Relaxed structures from a DFT study of an O vacancy near the interface of monoclinic HfO2(001) on amorphous SiO2

They can include metastable forms and reference structures, such as a clean host or a free molecule. Learned potentials proposed many of the starting structures, and made any amorphous part.

A periodic cell (Hf50O177Si39, charge -1, net moment 1 μB), relaxed in r2SCAN:
266
Lattice="11.4649 0 0 0.1224 11.5557 0 0 0 26.6217" pbc="T T T"
O 0.557 4.117 0.014
O 2.921 8.621 0.042
O 10.491 1.849 0.093
O 7.967 8.903 0.126
O 1.21 6.742 0.189
O 3.563 11.392 0.234
O 6.174 4.212 0.315
O 0.625 9.292 0.526
O 7.461 0.367 0.584
O 9.666 5.315 0.556
O 5.488 7.091 0.693
Hf 5.658 11.471 0.708
Hf 3.589 6.782 0.902
Hf 10.034 9.04 0.992
Hf 0.869 2.209 1.163
Hf 7.79 4.519 1.249
Hf 9.143 0.821 1.375
Hf 4.79 3.242 1.439
Hf 2.455 10.111 1.515
Hf 0.173 5.583 1.565
Hf 6.844 8.031 1.666
O 1.242 0.318 1.783
O 8.339 2.718 1.834
O 3.683 4.955 1.816
O 5.89 9.774 1.906
O 10.66 7.361 2.007
O 5.521 1.469 2.402
O 10.155 10.712 2.399
O 0.962 3.795 2.518
O 7.769 6.199 2.459
O 3.319 8.37 2.549
O 10.865 1.762 2.729
O 8.644 8.686 2.732
O 1.687 6.294 2.829
O 3.873 10.971 2.828
O 6.348 4.049 2.851
O 10.353 5.121 3.23
O 8.164 0.567 3.284
O 3.6 2.883 3.284
O 1.276 9.751 3.272
O 5.899 7.589 3.478
Hf 0.244 0.019 3.637
Hf 7.18 2.302 3.697
Hf 2.641 4.642 3.696
Hf 9.527 6.976 3.7
Hf 4.857 9.366 3.748
Hf 4.002 1.067 4.041
Hf 10.902 3.357 4.121
Hf 1.798 7.957 4.107
Hf 8.697 10.32 4.091
Hf 6.342 5.716 4.174
O 1.964 0.806 4.42
O 8.895 3.041 4.516
O 4.351 5.403 4.503
O 6.683 10.03 4.474
O 11.254 7.57 4.568
O 10.574 10.558 5.047
O 5.896 1.32 5.059
O 1.334 3.637 5.102
O 8.245 5.936 5.119
O 3.668 8.255 5.158
O 11.172 1.475 5.342
O 6.631 3.786 5.403
O 2.086 6.081 5.424
O 8.976 8.392 5.386
O 4.403 10.728 5.374
O 3.622 2.039 5.937
O 1.389 8.979 5.926
O 8.307 11.314 5.932
O 10.528 4.393 5.957
O 5.982 6.616 6.061
Hf 1.615 1.742 6.284
Hf 8.517 4.059 6.34
Hf 10.879 8.624 6.339
Hf 6.309 10.966 6.301
Hf 3.95 6.361 6.377
Hf 9.934 0.421 6.702
Hf 5.348 2.754 6.721
Hf 3.131 9.656 6.742
Hf 0.795 5.066 6.779
Hf 7.732 7.353 6.788
O 2.156 11.446 7.05
O 8.998 2.24 7.143
O 6.749 9.132 7.121
O 4.392 4.539 7.153
O 11.338 6.859 7.242
O 10.904 10.283 7.648
O 6.237 1.053 7.674
O 1.677 3.36 7.72
O 8.601 5.659 7.774
O 4.028 7.963 7.774
O 4.806 10.523 7.949
O 0.123 1.296 7.96
O 7.044 3.63 8.006
O 9.376 8.197 8.05
O 2.468 5.925 8.053
O 8.845 0.08 8.526
O 2.027 9.299 8.518
O 4.308 2.437 8.563
O 11.173 4.706 8.631
O 6.687 7.033 8.695
Hf 7.933 1.873 8.904
Hf 5.689 8.807 8.946
Hf 1.108 11.113 8.878
Hf 3.34 4.21 8.978
Hf 10.252 6.513 9.071
Hf 4.727 0.598 9.29
Hf 0.184 2.895 9.374
Hf 7.122 5.205 9.432
Hf 9.399 9.837 9.356
Hf 2.511 7.556 9.454
O 2.728 0.249 9.679
O 7.415 9.526 9.745
O 9.66 2.433 9.879
O 5.114 4.895 9.869
O 0.547 7.103 9.929
O 11.276 10.122 10.21
O 6.612 0.831 10.263
O 2.044 3.168 10.316
O 8.98 5.371 10.405
O 4.443 7.729 10.404
O 7.349 3.287 10.543
O 5.156 10.224 10.526
O 0.48 0.986 10.556
O 2.843 5.593 10.649
O 9.707 7.901 10.753
O 4.338 1.604 11.091
O 2.122 8.838 11.122
O 8.986 10.952 11.149
O 11.272 3.868 11.271
Hf 2.333 1.202 11.536
O 6.731 6.115 11.535
Hf 9.231 3.619 11.589
Hf 4.726 5.917 11.632
Hf 7.078 10.448 11.613
Hf 0.127 8.241 11.721
Hf 6.152 2.186 11.798
Hf 10.771 11.528 11.835
Hf 3.866 9.461 11.906
Hf 1.571 4.584 12.043
Hf 8.427 7.018 12.389
O 7.551 8.755 12.398
O 3.039 11.138 12.373
O 5.025 3.844 12.489
O 1.474 6.869 12.58
O 11.023 9.829 12.721
O 9.659 1.647 12.804
O 7.226 0.657 12.888
O 2.555 2.881 12.862
O 4.016 7.72 13.025
O 7.625 3.064 13.06
O 9.369 4.931 13.089
O 5.47 10.492 13.1
O 0.708 0.651 13.163
O 10.495 7.067 13.214
O 3.306 5.392 13.28
Si 4.018 3.092 13.547
O 4.792 1.584 13.628
Si 2.727 6.881 13.6
Si 8.268 1.694 13.651
O 0.496 4.777 13.68
Si 10.596 5.566 13.955
Si 5.039 0.031 14.252
O 1.605 9.808 14.28
O 8.053 6.895 14.37
Si 0.839 11.276 14.475
O 3.924 3.538 15.053
O 2.297 7.386 15.083
O 3.935 11.026 15.105
O 10.792 11.019 15.061
O 8.221 1.658 15.276
O 6.155 0.218 15.395
O 10.368 5.328 15.548
Si 1.604 8.78 15.549
O 8.948 9.104 15.493
O 1.525 0.394 15.733
Si 8.221 7.658 15.762
O 11.516 8.631 15.96
Si 10.331 9.758 15.984
Si 6.909 1.361 16.234
Si 2.904 11.103 16.33
O 6.018 2.716 16.432
O 6.774 7.849 16.441
Si 4.63 3.57 16.489
O 2.442 9.577 16.701
O 4.814 5.138 16.816
O 9.062 6.927 16.974
Si 10.244 5.833 17.079
O 3.538 2.948 17.49
O 0.188 6.489 17.529
O 10.158 10.291 17.481
O 3.412 0.3 17.602
O 7.226 0.753 17.695
O 4.579 7.675 17.699
Si 6.091 8.285 17.823
O 6.306 9.877 17.92
Si 4.215 6.11 17.973
O 2.636 5.919 18.155
O 9.956 4.713 18.261
Si 3.071 1.693 18.374
O 1.485 1.735 18.649
Si 7.027 11.078 18.731
Si 1.202 6.315 18.768
Si 10.042 10.559 19.055
O 6.672 7.647 19.213
O 4.981 5.63 19.31
O 10.739 0.351 19.384
O 8.456 10.679 19.401
O 1.325 7.69 19.579
O 3.957 1.766 19.706
Si 10.659 4.375 19.72
O 0.612 5.166 19.742
Si 0.362 1.465 19.794
O 10.726 9.347 19.887
O 5.95 11.442 19.869
O 10.969 2.814 19.951
Si 6.146 6.404 20.113
O 1.788 10.108 20.338
O 7.374 5.416 20.407
Si 0.715 8.885 20.454
Si 4.797 0.808 20.698
O 9.764 4.808 21.002
O 1.177 0.996 21.13
O 5.463 6.829 21.53
Si 2.164 11.207 21.485
O 3.77 11.503 21.483
O 5.775 1.717 21.587
Si 8.3 4.965 21.658
O 0.55 8.426 22.001
O 5.228 4.212 22.05
O 7.711 3.554 22.264
Si 6.19 2.982 22.494
Si 5.02 5.714 22.625
O 8.262 6.153 22.788
O 1.645 10.56 22.877
O 3.514 5.816 23.119
Si 0.738 9.281 23.375
O 5.951 5.881 23.937
O 10.759 9.733 23.927
O 5.934 2.468 24.007
Si 7.358 6.632 24.074
O 10.316 0.649 24.324
O 1.548 4.856 24.263
O 7.138 8.214 24.281
O 11.162 3.02 24.39
O 3.626 1.026 24.488
Si 3.107 5.09 24.524
O 8.327 10.467 24.51
O 1.327 8.334 24.552
O 10.587 5.502 24.749
O 3.786 3.644 24.804
Si 9.88 10.759 24.801
Si 4.594 2.252 24.916
Si 0.252 4.391 25.037
Si 11.179 1.652 25.224
Si 7.306 9.482 25.312
Si 2.582 0.008 25.355
O 8.081 6.08 25.425
O 3.492 6.02 25.741
O 5.97 10.262 25.728
O 1.253 1.378 25.771
Si 9.652 6.243 25.818
O 10.141 7.741 26.023
Si 1.406 8.226 26.163
O 10.019 10.761 26.423
O 5.037 1.903 26.453

A periodic cell (Hf50O177Si39, net moment 2 μB), relaxed in r2SCAN:
266
Lattice="11.4649 0 0 0.1224 11.5557 0 0 0 26.6217" pbc="T T T"
O 0.58 4.072 0.011
O 10.527 1.809 0.069
O 2.894 8.632 0.064
O 7.951 8.882 0.123
O 3.45 11.334 0.114
O 1.183 6.733 0.181
O 6.179 4.172 0.294
O 0.607 9.32 0.495
O 7.426 0.329 0.609
O 9.677 5.293 0.557
O 5.477 7.055 0.724
Hf 5.644 11.451 0.736
Hf 3.575 6.781 0.925
Hf 10.013 9.026 0.981
Hf 0.836 2.214 1.193
Hf 7.79 4.507 1.236
Hf 9.129 0.802 1.377
Hf 4.801 3.244 1.448
Hf 0.166 5.576 1.573
Hf 2.427 10.089 1.557
Hf 6.846 8.004 1.675
O 1.234 0.314 1.778
O 8.347 2.706 1.808
O 3.662 4.929 1.783
O 5.893 9.749 1.899
O 10.661 7.359 1.998
O 5.521 1.463 2.392
O 10.15 10.702 2.382
O 0.953 3.778 2.522
O 7.771 6.18 2.456
O 3.316 8.367 2.559
O 10.852 1.752 2.726
O 8.643 8.675 2.725
O 6.345 4.036 2.834
O 1.698 6.285 2.815
O 3.902 10.986 2.752
O 10.364 5.122 3.233
O 8.17 0.564 3.277
O 3.602 2.879 3.276
O 1.268 9.74 3.273
O 5.908 7.588 3.49
Hf 0.237 0.018 3.647
Hf 7.182 2.296 3.701
Hf 2.641 4.634 3.704
Hf 9.528 6.975 3.708
Hf 4.864 9.36 3.746
Hf 4.002 1.064 4.04
Hf 10.896 3.355 4.14
Hf 1.799 7.938 4.129
Hf 8.695 10.309 4.095
Hf 6.346 5.705 4.183
O 1.967 0.793 4.407
O 8.893 3.04 4.508
O 4.351 5.4 4.486
O 6.682 10.032 4.463
O 11.255 7.561 4.566
O 5.898 1.319 5.048
O 10.573 10.558 5.039
O 1.338 3.637 5.098
O 8.25 5.935 5.116
O 3.674 8.254 5.157
O 11.177 1.472 5.335
O 4.397 10.731 5.344
O 6.632 3.785 5.394
O 2.088 6.081 5.417
O 8.978 8.392 5.378
O 3.624 2.034 5.925
O 1.389 8.973 5.923
O 8.306 11.308 5.926
O 10.529 4.384 5.959
O 5.985 6.601 6.059
Hf 1.617 1.737 6.29
Hf 10.878 8.62 6.347
Hf 6.306 10.964 6.301
Hf 8.513 4.057 6.351
Hf 3.953 6.358 6.384
Hf 9.931 0.419 6.709
Hf 5.347 2.752 6.725
Hf 3.132 9.654 6.746
Hf 0.797 5.063 6.79
Hf 7.732 7.351 6.795
O 2.158 11.444 7.042
O 8.996 2.237 7.136
O 4.391 4.535 7.145
O 6.745 9.128 7.109
O 11.34 6.856 7.239
O 10.905 10.278 7.643
O 6.237 1.048 7.666
O 1.679 3.352 7.715
O 8.602 5.654 7.772
O 4.029 7.958 7.77
O 4.804 10.521 7.935
O 0.124 1.291 7.954
O 7.043 3.627 8.003
O 2.469 5.919 8.048
O 9.376 8.193 8.043
O 8.848 0.079 8.522
O 2.03 9.298 8.513
O 4.309 2.435 8.555
O 11.178 4.705 8.628
O 6.691 7.034 8.691
Hf 7.934 1.871 8.91
Hf 5.689 8.806 8.948
Hf 1.109 11.111 8.882
Hf 3.343 4.209 8.985
Hf 10.252 6.511 9.079
Hf 4.726 0.596 9.292
Hf 0.184 2.892 9.379
Hf 7.122 5.205 9.441
Hf 9.4 9.834 9.362
Hf 2.513 7.554 9.462
O 2.727 0.251 9.672
O 7.414 9.53 9.737
O 9.66 2.433 9.875
O 5.115 4.892 9.869
O 0.549 7.099 9.928
O 11.279 10.123 10.207
O 6.613 0.834 10.259
O 2.046 3.171 10.312
O 8.986 5.37 10.403
O 4.449 7.73 10.4
O 7.351 3.288 10.544
O 5.155 10.227 10.519
O 0.481 0.987 10.554
O 2.847 5.596 10.649
O 9.709 7.906 10.745
O 4.338 1.607 11.085
O 2.127 8.835 11.118
O 8.988 10.952 11.145
O 11.274 3.864 11.271
Hf 2.334 1.204 11.539
O 6.735 6.112 11.531
Hf 9.233 3.619 11.598
Hf 4.727 5.915 11.641
Hf 7.079 10.453 11.613
Hf 0.129 8.241 11.723
Hf 6.151 2.188 11.803
Hf 10.774 11.529 11.84
Hf 3.872 9.46 11.907
Hf 1.571 4.586 12.049
Hf 8.427 7.023 12.397
O 7.547 8.757 12.389
O 3.04 11.136 12.363
O 5.025 3.846 12.496
O 1.477 6.869 12.582
O 11.024 9.828 12.718
O 9.659 1.648 12.804
O 7.228 0.659 12.887
O 2.557 2.883 12.86
O 4.021 7.713 13.018
O 7.627 3.064 13.061
O 9.368 4.934 13.094
O 5.471 10.497 13.097
O 0.715 0.656 13.159
O 10.497 7.068 13.206
O 3.305 5.39 13.286
O 4.793 1.585 13.626
Si 4.016 3.093 13.556
Si 2.73 6.882 13.604
Si 8.27 1.695 13.656
O 0.492 4.777 13.679
Si 10.597 5.571 13.959
Si 5.043 0.033 14.254
O 1.611 9.819 14.281
O 8.066 6.915 14.375
Si 0.849 11.289 14.478
O 3.911 3.526 15.065
O 2.303 7.397 15.083
O 3.941 11.024 15.106
O 10.8 11.033 15.057
O 8.223 1.659 15.28
O 6.16 0.222 15.396
O 8.953 9.124 15.51
O 10.379 5.347 15.555
Si 1.608 8.791 15.55
O 1.537 0.408 15.733
Si 8.23 7.675 15.77
O 11.519 8.642 15.958
Si 10.341 9.777 15.988
Si 6.909 1.366 16.239
Si 2.913 11.111 16.333
O 6.018 2.722 16.431
O 6.78 7.863 16.443
Si 4.629 3.572 16.497
O 2.442 9.588 16.705
O 4.811 5.143 16.812
O 9.069 6.941 16.982
Si 10.255 5.851 17.086
O 3.552 2.954 17.517
O 0.195 6.514 17.541
O 10.188 10.32 17.486
O 3.424 0.306 17.605
O 7.216 0.764 17.706
O 4.584 7.683 17.699
Si 6.093 8.299 17.823
O 6.301 9.89 17.924
Si 4.223 6.118 17.971
O 2.644 5.932 18.164
O 9.972 4.729 18.268
Si 3.086 1.691 18.39
O 1.503 1.724 18.685
Si 7.028 11.085 18.738
Si 1.214 6.335 18.775
Si 10.051 10.578 19.059
O 6.679 7.665 19.214
O 4.996 5.638 19.307
O 10.744 0.364 19.419
O 8.463 10.686 19.397
O 1.346 7.712 19.591
O 3.97 1.753 19.727
Si 10.677 4.393 19.726
Si 0.371 1.477 19.822
O 0.624 5.192 19.756
O 10.738 9.362 19.889
O 5.96 11.431 19.896
O 10.991 2.833 19.968
Si 6.159 6.417 20.106
O 7.389 5.434 20.407
O 1.796 10.124 20.401
Si 0.721 8.9 20.457
Si 4.808 0.8 20.721
O 9.781 4.824 21.012
O 1.171 1.01 21.176
O 5.479 6.83 21.532
Si 2.169 11.232 21.532
O 3.775 11.518 21.534
O 5.786 1.702 21.623
Si 8.315 4.981 21.654
O 5.218 4.201 22.033
O 0.549 8.449 22.011
O 7.721 3.567 22.256
Si 6.205 2.994 22.482
Si 5.025 5.706 22.608
O 8.271 6.155 22.802
O 1.655 10.599 22.961
O 3.521 5.828 23.108
Si 0.718 9.296 23.377
O 5.954 5.832 23.93
O 10.742 9.748 23.931
O 5.964 2.516 24.02
Si 7.348 6.603 24.082
O 10.211 0.653 24.295
O 1.564 4.872 24.276
O 7.087 8.178 24.305
O 3.617 1.144 24.426
O 11.254 2.97 24.375
Si 3.119 5.145 24.53
O 8.27 10.432 24.495
O 1.339 8.393 24.569
O 10.579 5.44 24.755
Si 9.813 10.746 24.785
Si 4.635 2.332 24.925
O 3.815 3.712 24.865
Si 0.278 4.365 25.036
Si 11.138 1.599 25.18
Si 2.614 0.223 25.326
Si 7.26 9.451 25.319
O 8.078 6.051 25.435
O 1.22 1.167 25.666
O 3.478 6.107 25.726
O 5.933 10.246 25.745
Si 9.654 6.214 25.813
O 10.139 7.717 26.009
Si 1.387 8.217 26.174
O 9.975 10.758 26.404
O 4.994 1.875 26.453

A periodic cell (Hf50O177Si39, charge -2), relaxed in r2SCAN:
266
Lattice="11.4649 0 0 0.1224 11.5557 0 0 0 26.6217" pbc="T T T"
O 0.547 4.102 0
O 2.881 8.565 0.034
O 10.581 1.811 0.088
O 7.959 8.903 0.121
O 1.086 6.721 0.164
O 3.706 11.155 0.347
O 6.039 4.183 0.355
O 9.658 5.336 0.532
O 0.617 9.33 0.491
O 7.523 0.337 0.561
Hf 5.644 11.43 0.623
O 5.538 7.099 0.652
Hf 3.654 6.819 0.929
Hf 10.034 9.081 0.985
Hf 1.033 2.28 1.136
Hf 7.675 4.529 1.231
Hf 9.154 0.863 1.368
Hf 4.545 3.154 1.409
Hf 2.51 10.162 1.462
Hf 0.134 5.581 1.574
O 1.243 0.349 1.735
Hf 6.851 8.069 1.684
O 8.319 2.745 1.795
O 3.68 5.011 1.867
O 5.888 9.797 1.941
O 10.631 7.383 1.994
O 5.439 1.469 2.399
O 7.778 6.244 2.438
O 10.152 10.74 2.382
O 0.96 3.803 2.518
O 3.338 8.353 2.543
O 8.637 8.727 2.736
O 10.87 1.775 2.752
O 1.63 6.318 2.844
O 6.415 4.109 2.889
O 3.791 10.931 2.98
O 10.341 5.136 3.244
O 8.148 0.597 3.274
O 3.608 2.933 3.347
O 1.246 9.759 3.277
O 5.886 7.593 3.473
Hf 0.25 0.034 3.596
Hf 7.143 2.329 3.663
Hf 2.629 4.689 3.707
Hf 9.509 6.995 3.687
Hf 4.852 9.38 3.768
Hf 3.989 1.073 4.047
Hf 10.882 3.349 4.109
Hf 1.78 7.997 4.083
Hf 8.687 10.362 4.079
Hf 6.338 5.734 4.172
O 1.939 0.855 4.423
O 8.869 3.048 4.517
O 4.344 5.436 4.525
O 6.683 10.041 4.498
O 11.236 7.593 4.566
O 10.563 10.584 5.04
O 5.889 1.339 5.063
O 1.313 3.658 5.109
O 8.233 5.954 5.123
O 3.65 8.274 5.169
O 11.154 1.502 5.366
O 6.607 3.806 5.422
O 2.073 6.094 5.434
O 8.96 8.409 5.391
O 4.416 10.741 5.432
O 1.378 8.996 5.935
O 8.303 11.345 5.933
O 3.61 2.043 5.961
O 10.508 4.404 5.967
O 5.974 6.645 6.081
Hf 1.6 1.764 6.278
Hf 8.502 4.069 6.326
Hf 10.869 8.645 6.323
Hf 6.31 10.983 6.311
Hf 3.94 6.383 6.375
Hf 9.929 0.44 6.692
Hf 5.334 2.767 6.715
Hf 3.121 9.673 6.743
Hf 0.776 5.08 6.764
Hf 7.725 7.37 6.784
O 6.749 9.153 7.144
O 2.14 11.463 7.06
O 8.987 2.256 7.153
O 4.375 4.554 7.161
O 11.318 6.875 7.241
O 6.227 1.074 7.686
O 1.663 3.383 7.728
O 10.893 10.302 7.653
O 8.587 5.676 7.779
O 4.017 7.986 7.787
O 0.113 1.314 7.974
O 7.032 3.646 8.013
O 4.8 10.538 7.98
O 2.454 5.949 8.058
O 9.365 8.216 8.058
O 8.829 0.092 8.532
O 2.012 9.316 8.528
O 4.297 2.452 8.578
O 11.159 4.723 8.638
O 6.676 7.049 8.709
Hf 7.921 1.886 8.896
Hf 1.095 11.128 8.874
Hf 3.325 4.226 8.967
Hf 5.68 8.823 8.95
Hf 10.241 6.529 9.061
Hf 4.718 0.614 9.292
Hf 0.175 2.912 9.368
Hf 7.111 5.218 9.419
Hf 2.5 7.573 9.445
Hf 9.386 9.855 9.351
O 2.719 0.256 9.695
O 7.407 9.537 9.763
O 9.652 2.444 9.883
O 5.1 4.912 9.868
O 0.535 7.123 9.933
O 11.261 10.132 10.218
O 6.602 0.839 10.272
O 2.034 3.177 10.324
O 8.963 5.39 10.413
O 4.426 7.74 10.412
O 7.336 3.298 10.544
O 5.15 10.233 10.546
O 0.471 0.999 10.567
O 2.824 5.606 10.648
O 9.696 7.913 10.759
O 4.328 1.613 11.106
O 2.108 8.862 11.128
O 8.975 10.964 11.161
O 11.262 3.886 11.271
Hf 2.325 1.211 11.536
O 6.715 6.128 11.534
Hf 9.22 3.632 11.576
Hf 4.714 5.935 11.618
Hf 7.07 10.453 11.622
Hf 0.115 8.261 11.716
Hf 6.145 2.197 11.795
Hf 10.761 11.539 11.833
Hf 3.848 9.479 11.91
Hf 1.566 4.591 12.029
Hf 8.413 7.018 12.366
O 7.548 8.76 12.412
O 3.031 11.159 12.401
O 5.016 3.852 12.489
O 1.46 6.898 12.591
O 11.021 9.846 12.737
O 9.65 1.658 12.806
O 7.214 0.67 12.898
O 2.543 2.891 12.869
O 4.008 7.744 13.031
O 7.615 3.079 13.061
O 9.369 4.933 13.08
O 5.462 10.499 13.118
O 0.682 0.659 13.182
O 10.476 7.08 13.217
O 3.298 5.409 13.27
Si 4.009 3.102 13.542
O 4.777 1.595 13.645
Si 8.26 1.71 13.646
Si 2.723 6.896 13.595
O 0.5 4.794 13.676
Si 10.595 5.575 13.935
Si 5.026 0.042 14.26
O 7.992 6.845 14.348
O 1.606 9.814 14.289
Si 0.819 11.272 14.481
O 3.921 3.563 15.047
O 2.316 7.39 15.092
O 3.933 11.031 15.131
O 10.786 10.997 15.101
O 8.219 1.675 15.275
O 6.144 0.239 15.404
O 8.951 9.04 15.403
O 10.36 5.325 15.527
Si 1.606 8.777 15.547
O 1.509 0.4 15.736
Si 8.184 7.626 15.72
O 11.517 8.591 15.933
Si 10.311 9.693 15.949
Si 6.907 1.383 16.228
Si 2.885 11.111 16.337
O 6.022 2.744 16.43
O 6.756 7.882 16.422
Si 4.632 3.594 16.478
O 2.416 9.586 16.713
O 4.81 5.162 16.812
O 9.006 6.891 16.948
Si 10.205 5.816 17.051
O 3.547 2.965 17.483
O 0.127 6.496 17.536
O 10.055 10.124 17.468
O 3.381 0.311 17.617
O 7.228 0.777 17.692
O 4.556 7.706 17.668
Si 6.069 8.315 17.801
Si 4.187 6.144 17.947
O 6.285 9.906 17.905
O 2.603 5.96 18.102
O 9.933 4.665 18.205
Si 3.055 1.72 18.365
O 1.466 1.796 18.615
Si 1.165 6.285 18.745
Si 7.014 11.101 18.72
Si 10.009 10.523 19.012
O 10.722 0.334 19.177
O 6.629 7.681 19.201
O 4.925 5.675 19.304
O 8.435 10.688 19.4
O 1.247 7.623 19.622
Si 0.314 1.428 19.7
O 3.927 1.794 19.709
Si 10.642 4.325 19.659
O 0.622 5.068 19.663
O 5.934 11.478 19.85
O 10.899 2.757 19.918
O 10.718 9.377 19.912
Si 6.111 6.43 20.098
O 7.352 5.443 20.339
O 1.819 10.011 20.393
Si 0.685 8.85 20.48
Si 4.772 0.826 20.687
O 9.76 4.829 20.92
O 1.077 0.863 21.017
O 3.749 11.5 21.449
O 5.449 6.83 21.529
Si 2.151 11.174 21.49
O 5.735 1.718 21.605
Si 8.295 4.977 21.574
O 5.226 4.216 22.034
O 0.501 8.422 22.031
O 7.726 3.546 22.136
Si 6.218 2.998 22.455
Si 5.009 5.712 22.629
O 8.258 6.14 22.719
O 1.728 10.525 22.94
O 3.504 5.828 23.137
Si 0.722 9.283 23.39
Si 2.148 1.503 23.913
O 5.967 5.858 23.919
O 10.787 9.867 23.889
O 6.091 2.527 23.995
Si 7.383 6.599 24.036
O 10.081 0.751 24.282
O 3.701 1.254 24.326
O 1.605 4.632 24.26
O 7.16 8.171 24.254
O 10.901 3.165 24.413
O 8.309 10.412 24.454
Si 3.123 5.096 24.553
O 1.302 8.371 24.576
O 3.981 3.751 24.817
O 10.716 5.666 24.751
Si 9.823 10.805 24.778
Si 4.763 2.344 24.924
Si 0.233 4.432 25.044
Si 10.989 1.743 25.147
O 1.163 1.409 25.32
Si 7.311 9.437 25.29
O 8.132 6.024 25.352
O 5.975 10.211 25.663
O 3.388 6.061 25.761
Si 9.676 6.285 25.817
O 10.094 7.808 25.995
Si 1.362 8.197 26.192
O 5.129 1.837 26.401
O 10.026 10.776 26.377
